Relaxed point defects in BN (P63/mmc)

Each is one defect in a periodic cell, named by the atoms that it adds and removes. Nearby atoms may have rearranged, and its site needn't be the most stable one. Unless it was free, the lattice is the bulk crystal's, which may come from another functional.

One interstitial K atom (B40KN40, charge +1), loosely relaxed in r2SCAN+rVV10:
81
Lattice="-6.2482 -2.1644 -7.006 6.2482 -2.1644 -7.006 -1.2496 -6.4933 7.006" pbc="T T T"
N -0.005 -4.297 -11.781
B -1.256 -7.974 -9.114
B -3.755 -3.661 -9.084
N -1.256 -6.547 -8.896
B -2.509 -5.819 -8.86
N -2.514 -4.371 -8.877
N 1.24 -6.543 -8.816
B -0.013 -5.819 -8.768
B -1.261 -3.661 -8.753
B 3.742 -3.657 -8.72
N -0.014 -4.381 -8.615
N 2.495 -4.378 -8.582
B 1.24 -3.657 -8.566
N -3.736 -6.449 -5.285
B 3.754 -5.01 -5.283
N 2.506 -4.288 -5.254
B 2.506 -2.846 -5.278
N 1.257 -2.121 -5.33
B 2.51 -7.171 -5.151
B -3.735 -5.01 -5.155
B 1.258 -5.009 -5.196
N 0.009 -4.287 -5.19
N 5.007 -4.285 -5.215
B 0.011 -2.845 -5.241
N 3.759 -2.123 -5.196
B -2.49 -7.17 -5.138
N -1.239 -6.455 -5.076
N 1.258 -6.455 -5.093
B -1.235 -5.008 -5.137
N -4.991 -4.287 -5.068
N -2.49 -4.285 -5.095
B 4.998 -2.851 -5.052
N -1.243 -2.122 -5.148
N -2.492 -8.618 -5.042
B -2.48 -2.847 -4.982
B 0.011 -7.165 -4.946
B -4.992 -2.874 -4.766
B -1.267 -9.329 -4.747
B 1.284 -9.327 -4.721
N 0.007 -8.609 -4.708
N -3.732 -2.131 -4.734
N -4.996 -8.705 -2.29
N -6.248 -6.531 -2.332
B -3.742 -7.989 -2.052
B -5.004 -5.799 -2.077
B -0.017 -1.5 -2.054
B 3.727 -7.986 -2.042
N -3.765 -6.543 -1.976
N 3.747 -6.54 -2.006
N 1.241 -2.214 -2.01
B 2.488 -5.822 -1.851
N 2.494 -4.378 -1.85
B 1.24 -3.661 -1.867
N -2.513 -8.708 -1.792
N 2.499 -8.705 -1.781
B -2.509 -5.823 -1.794
N -0.008 -4.375 -1.788
B -1.258 -3.657 -1.764
N -1.254 -2.209 -1.827
B -1.261 -7.983 -1.674
B 1.242 -7.985 -1.676
N -1.259 -6.541 -1.721
N 1.245 -6.544 -1.742
B -0.007 -5.819 -1.733
N -2.509 -4.382 -1.725
B -3.755 -3.656 -1.683
N -0.01 -8.705 -1.568
K -6.193 -7.835 -0.008
B 0.009 -7.174 1.589
N -1.249 -6.452 1.593
N 1.266 -6.451 1.581
B -1.241 -5.006 1.586
B 1.263 -5.005 1.597
N 0.011 -4.277 1.558
N -2.495 -4.291 1.682
B -2.486 -7.172 1.805
B 2.506 -7.173 1.779
B 0.008 -2.845 1.756
N -3.74 -6.454 1.983
B -0.013 -5.826 4.536
N -1.269 -6.547 4.739

One interstitial K atom (B40KN40, atomic moments summing to 0.5 μB), loosely relaxed in r2SCAN+rVV10:
81
Lattice="-6.2482 -2.1644 -7.006 6.2482 -2.1644 -7.006 -1.2496 -6.4933 7.006" pbc="T T T"
N -0.01 -4.3 -11.794
B -1.242 -7.973 -9.081
B -3.743 -3.647 -9.054
N -1.249 -6.539 -8.873
N -2.501 -4.372 -8.856
N 1.246 -6.541 -8.798
B -2.503 -5.817 -8.847
B -0.004 -5.817 -8.756
B -1.254 -3.654 -8.745
B 3.748 -3.654 -8.713
N -0.007 -4.378 -8.616
N 2.5 -4.376 -8.582
B 1.245 -3.657 -8.572
N -3.744 -6.452 -5.271
B 3.751 -5.011 -5.27
B 2.501 -2.844 -5.263
N 1.252 -2.119 -5.316
B 2.507 -7.173 -5.157
B 1.254 -5.01 -5.197
N 0.004 -4.287 -5.193
N 2.501 -4.288 -5.247
N 5.002 -4.288 -5.203
B 0.006 -2.842 -5.235
N 3.753 -2.125 -5.184
B -2.498 -7.173 -5.136
N -1.246 -6.456 -5.089
N 1.254 -6.455 -5.107
B -3.744 -5.014 -5.148
B -1.241 -5.009 -5.143
N -4.998 -4.288 -5.062
N -2.497 -4.289 -5.1
B 4.993 -2.852 -5.051
N -1.249 -2.124 -5.149
N -2.496 -8.62 -5.043
B 0.006 -7.168 -4.976
B -2.487 -2.849 -4.996
B -1.269 -9.331 -4.768
B 1.275 -9.328 -4.757
B -4.999 -2.873 -4.779
N -3.738 -2.133 -4.756
N 0.003 -8.609 -4.748
N -4.985 -8.709 -2.272
N -6.246 -6.515 -2.305
B -3.749 -7.995 -2.023
B 3.745 -7.995 -2.02
N -3.751 -6.539 -1.979
N 3.748 -6.539 -2.009
B -5.01 -5.807 -2.042
N 1.247 -2.207 -1.999
B -0.014 -1.484 -2.027
B 2.502 -5.82 -1.856
B 1.247 -3.648 -1.865
N -2.504 -8.704 -1.783
N 2.5 -8.704 -1.772
N 1.251 -6.539 -1.751
B -2.508 -5.822 -1.805
N -0.001 -4.375 -1.792
N 2.497 -4.375 -1.845
B -1.251 -3.655 -1.761
N -1.252 -2.21 -1.81
B -1.253 -7.984 -1.682
B 1.248 -7.981 -1.681
N -1.253 -6.541 -1.734
B -0.003 -5.818 -1.741
N -2.503 -4.378 -1.729
B -3.753 -3.655 -1.682
N -0.001 -8.705 -1.576
K -6.222 -7.892 -0.084
B 0.004 -7.167 1.612
N -1.258 -6.455 1.577
N 1.264 -6.453 1.577
B -1.243 -5.01 1.602
B 1.253 -5.009 1.621
N 0.005 -4.278 1.561
N -2.498 -4.292 1.689
B -2.49 -7.171 1.797
B 2.499 -7.171 1.784
B 0.004 -2.851 1.765
N -3.747 -6.455 1.967
B -0.003 -5.821 4.4
N -1.267 -6.547 4.748

One interstitial K atom (B40KN40, charge -1), loosely relaxed in r2SCAN+rVV10:
81
Lattice="-6.2482 -2.1644 -7.006 6.2482 -2.1644 -7.006 -1.2496 -6.4933 7.006" pbc="T T T"
N -0.604 -4.667 -12.065
B -0.635 -7.601 -9.082
B -3.142 -3.261 -9.109
N -0.65 -6.159 -8.882
B -1.901 -5.437 -8.879
N -1.9 -3.993 -8.898
B 0.595 -5.441 -8.785
B -0.655 -3.274 -8.793
N 0.596 -3.996 -8.69
N 3.098 -3.998 -8.67
B 1.846 -3.276 -8.646
N 1.883 -4.672 -5.255
N 4.388 -4.667 -5.275
B 1.89 -3.224 -5.289
N 0.634 -2.51 -5.281
N 3.143 -2.507 -5.294
N 3.131 -6.833 -5.177
B 0.64 -5.391 -5.167
B 3.14 -5.388 -5.245
N -0.61 -4.668 -5.173
B -0.608 -3.223 -5.182
B 4.39 -3.227 -5.227
N -3.104 -9.001 -5.114
B -3.125 -7.543 -5.11
N -4.346 -6.828 -5.089
N -1.85 -6.835 -5.104
B -4.354 -5.414 -5.1
B -1.859 -5.392 -5.132
N -5.604 -4.663 -5.097
N -3.104 -4.661 -5.097
B -1.877 -9.715 -4.967
B -0.613 -7.549 -4.955
B 1.9 -7.547 -4.994
N 0.641 -6.837 -5.034
B -5.611 -3.243 -4.951
N -1.862 -2.5 -5.036
B -3.103 -3.232 -4.944
N -0.613 -8.996 -4.777
N -4.357 -2.507 -4.756
B 0.645 -9.715 -4.642
B -5.643 -7.595 -2.856
N -4.371 -8.336 -2.282
N -5.648 -6.133 -2.262
B 4.349 -7.619 -2.071
N 1.845 -1.83 -2.056
B 0.583 -1.095 -2.102
B -3.158 -7.618 -2.033
N -3.154 -6.162 -1.953
N 4.348 -6.16 -2.022
B -4.42 -5.44 -2.023
B 3.105 -5.442 -1.874
N 3.099 -3.994 -1.876
B 1.848 -3.265 -1.9
N -0.653 -1.831 -1.865
N -1.903 -8.325 -1.803
N 3.099 -8.325 -1.816
N 1.851 -6.16 -1.77
B -1.913 -5.446 -1.795
N -4.405 -4.001 -1.79
N 0.598 -3.991 -1.813
B -0.655 -3.274 -1.79
B -1.899 -1.11 -1.772
B -0.657 -7.602 -1.706
B 1.851 -7.601 -1.721
N -0.654 -6.159 -1.734
B 0.598 -5.435 -1.741
N -1.906 -3.998 -1.748
B -3.158 -3.28 -1.719
N 0.598 -8.325 -1.646
K -5.686 -7.666 -0.138
B -0.591 -7.547 1.784
B 1.87 -7.546 1.796
N 0.638 -6.848 1.842
B -1.842 -5.377 1.836
B -0.608 -3.245 1.818
N -1.866 -6.835 1.856
N -0.624 -4.66 1.864
B -3.091 -7.545 2.018
N -4.355 -6.829 2.198
B 0.628 -5.4 2.38
N -0.684 -6.173 4.693

One N vacancy (B40N39, charge -1), loosely relaxed in r2SCAN+rVV10:
79
Lattice="-6.2481 -2.1644 -7.0053 6.2481 -2.1644 -7.0053 -1.2496 -6.4933 7.0053" pbc="T T T"
B -1.256 -7.941 -8.761
B -3.755 -3.611 -8.758
B 3.742 -3.611 -8.766
N -1.254 -6.498 -8.736
N 1.244 -6.497 -8.734
B -2.504 -5.775 -8.742
B -0.007 -5.772 -8.717
N -2.504 -4.332 -8.734
N -0.005 -4.333 -8.656
N 2.494 -4.332 -8.74
B -1.253 -3.613 -8.717
B 1.24 -3.613 -8.723
B -1.247 -9.595 -5.252
N -2.484 -8.719 -5.25
N -0.013 -8.727 -5.255
B 2.516 -7.193 -5.258
N -3.751 -6.493 -5.252
B 3.8 -4.993 -5.256
N 5.057 -4.258 -5.258
B -2.55 -2.868 -5.25
B 2.558 -2.873 -5.251
B 5.208 -2.76 -5.262
N -1.265 -2.158 -5.254
N 1.272 -2.162 -5.254
N -3.814 -2.136 -5.254
N 3.826 -2.148 -5.254
B -2.491 -7.257 -5.248
B -0.014 -7.269 -5.25
N -1.252 -6.51 -5.244
N 1.243 -6.508 -5.249
B -1.262 -5.057 -5.241
B 1.256 -5.052 -5.245
B -3.777 -5.02 -5.248
N -5.036 -4.277 -5.249
N -2.512 -4.317 -5.243
N -0.004 -4.331 -5.236
N 2.516 -4.321 -5.247
B 0.004 -2.883 -5.249
B -5.186 -2.77 -5.246
N -5.005 -8.662 -1.765
N 2.494 -8.661 -1.774
B -6.258 -7.942 -1.784
B 1.244 -7.942 -1.757
B 3.745 -7.942 -1.793
N -6.254 -6.498 -1.766
N -3.754 -6.497 -1.753
N 1.244 -6.497 -1.758
N 3.744 -6.498 -1.774
B -0.006 -5.776 -1.752
B 2.495 -5.776 -1.757
N -0.005 -4.333 -1.752
B -1.257 -3.609 -1.754
B 1.244 -3.61 -1.753
N -1.255 -2.168 -1.771
N 1.244 -2.168 -1.768
B -0.006 -1.443 -1.788
N -2.505 -8.662 -1.731
N -0.005 -8.662 -1.735
B -3.756 -7.942 -1.75
B -1.256 -7.943 -1.741
N -1.255 -6.497 -1.749
B -5.007 -5.776 -1.749
B -2.507 -5.776 -1.749
N -2.505 -4.332 -1.746
N 2.494 -4.333 -1.746
B -3.757 -3.61 -1.739
B -4.986 -7.203 1.748
B -2.493 -7.205 1.742
B 0.007 -7.21 1.742
N -3.73 -6.472 1.743
N -1.243 -6.484 1.733
N 1.248 -6.49 1.743
B -1.24 -5.036 1.74
B 1.25 -5.049 1.746
N -2.478 -4.29 1.744
N 0.006 -4.322 1.742
B 0.006 -2.872 1.748
B 2.503 -7.216 1.75
N -1.255 -6.497 5.153

One N vacancy (B48N47, net moment 1 μB), relaxed in r2SCAN+rVV10:
95
Lattice="3.7489 6.4933 7.006 -3.7489 -6.4933 7.006 7.4978 -4.3288 -7.006" pbc="T T T"
N 4.367 -6.85 -1.751
B 3.118 -1.8 -1.752
N 8.116 -0.357 -1.751
B 5.617 -6.128 -1.735
N 3.118 -4.686 -1.744
N 5.616 -4.686 -1.717
B 4.368 -3.965 -1.733
B 6.867 -3.964 -1.722
N 4.367 -2.521 -1.737
N 6.866 -2.521 -1.717
B 5.617 -1.8 -1.733
B 8.116 -1.8 -1.735
N 5.617 -0.357 -1.744
B 3.122 -9.134 1.751
N 1.892 -8.353 1.751
N 4.35 -8.348 1.751
B 1.882 -6.887 1.751
B 4.352 -6.882 1.751
N 0.631 -6.15 1.751
N 3.114 -6.142 1.751
N 5.605 -6.146 1.751
B 0.621 -4.698 1.751
B 3.107 -4.685 1.751
B 5.608 -4.692 1.751
N 1.856 -3.951 1.751
N 4.358 -3.963 1.751
N 6.862 -3.962 1.751
B 1.842 -2.494 1.751
B 4.356 -2.515 1.751
B 6.868 -2.511 1.751
N 0.578 -1.755 1.751
N 3.099 -1.789 1.751
N 5.611 -1.793 1.751
N 8.125 -1.781 1.751
B 0.513 -0.296 1.751
B 3.081 -0.348 1.751
B 5.611 -0.348 1.751
B 8.136 -0.328 1.751
N 1.809 0.377 1.751
N 4.35 0.368 1.751
N 6.876 0.374 1.751
N 9.405 0.406 1.751
B 4.379 1.811 1.751
B 6.906 1.813 1.751
B 9.472 1.863 1.751
N 5.641 2.529 1.751
N 8.18 2.538 1.751
N -0.631 -6.85 5.248
B -1.882 -6.129 5.235
B 5.617 -6.128 5.238
N -1.881 -4.686 5.241
N 3.118 -4.686 5.247
N 5.616 -4.686 5.22
B 4.368 -3.965 5.235
B 6.867 -3.964 5.225
N 4.367 -2.521 5.24
N 6.866 -2.521 5.22
B 5.617 -1.8 5.235
B 8.116 -1.8 5.238
N 5.617 -0.357 5.247
N 3.118 3.972 5.241
N 5.617 3.972 5.248
B 4.367 4.694 5.235
B 0.618 -6.129 5.254
B 3.118 -6.129 5.254
N 0.618 -4.686 5.254
B -0.632 -3.964 5.254
B 1.868 -3.964 5.254
N -0.631 -2.521 5.268
N 1.868 -2.521 5.261
B 0.618 -1.799 5.273
B 3.118 -1.8 5.255
N 0.619 -0.357 5.29
N 3.118 -0.357 5.261
B 1.867 0.364 5.273
B 4.367 0.364 5.254
B 6.867 0.364 5.254
N 1.868 1.807 5.268
N 4.367 1.807 5.254
B 3.117 2.529 5.254
B 5.617 2.529 5.254
B -1.876 -4.684 8.757
N -0.624 -3.965 8.757
B -0.632 -2.523 8.757
B 1.872 -2.521 8.757
B 4.37 -2.523 8.757
N 0.618 -1.801 8.757
N 3.122 -1.802 8.757
B 0.617 -0.356 8.757
B 3.12 -0.361 8.757
N 1.869 0.365 8.757
B 1.869 1.809 8.757
N 3.121 2.523 8.757
B 3.119 3.966 8.757
N 0.619 -0.357 12.225
